Relaxed surfaces of RuMg2O3Ca3 (P4/mmm)

Miller indices refer to the conventional cell with roughly a = 3.4 Å, c = 11.6 Å. A slab's termination, or an adsorbate's site, needn't be the most stable one. Unless it was free, the lattice is the bulk crystal's, which may come from another functional.

A (001) slab with Ca3O3 beyond the crystal's formula (Ca6Mg2O6Ru), relaxed in r2SCAN+rVV10:
15
Lattice="3.3661 0 0 0 3.3661 0 0 0 31.4708" pbc="T T F"
Ca 0 0 7.535
O 1.683 1.683 7.558
O 0 0 9.898
Ca 1.683 1.683 9.903
Ca 0 0 12.307
O 1.683 1.683 12.28
Mg 1.683 1.683 14.396
Ru 0 0 15.735
Mg 1.683 1.683 17.074
Ca 0 0 19.164
O 1.683 1.683 19.191
O 0 0 21.572
Ca 1.683 1.683 21.568
Ca 0 0 23.936
O 1.683 1.683 23.912

A (001) slab with CaO beyond the crystal's formula (Ca4Mg2O4Ru), relaxed in r2SCAN+rVV10:
11
Lattice="3.3661 0 0 0 3.3661 0 0 0 26.6668" pbc="T T F"
Ca 1.683 1.683 7.532
O 0 0 7.576
Ca 0 0 9.911
O 1.683 1.683 9.873
Mg 1.683 1.683 11.993
Ru 0 0 13.333
Mg 1.683 1.683 14.674
Ca 0 0 16.756
O 1.683 1.683 16.794
O 0 0 19.091
Ca 1.683 1.683 19.134

A (001) slab with Ca2Mg2RuO2 beyond the crystal's formula (Ca5Mg4O5Ru2), relaxed in r2SCAN+rVV10:
16
Lattice="3.3661 0 0 0 3.3661 0 0 0 33.5703" pbc="T T F"
Ca 0 0 7.501
O 1.683 1.683 7.527
Mg 1.683 1.683 9.605
Ru 0 0 10.954
Mg 1.683 1.683 12.29
Ca 0 0 14.383
O 1.683 1.683 14.412
O 0 0 16.785
Ca 1.683 1.683 16.785
Ca 0 0 19.187
O 1.683 1.683 19.159
Mg 1.683 1.683 21.28
Ru 0 0 22.616
Mg 1.683 1.683 23.966
O 1.683 1.683 26.043
Ca 0 0 26.07
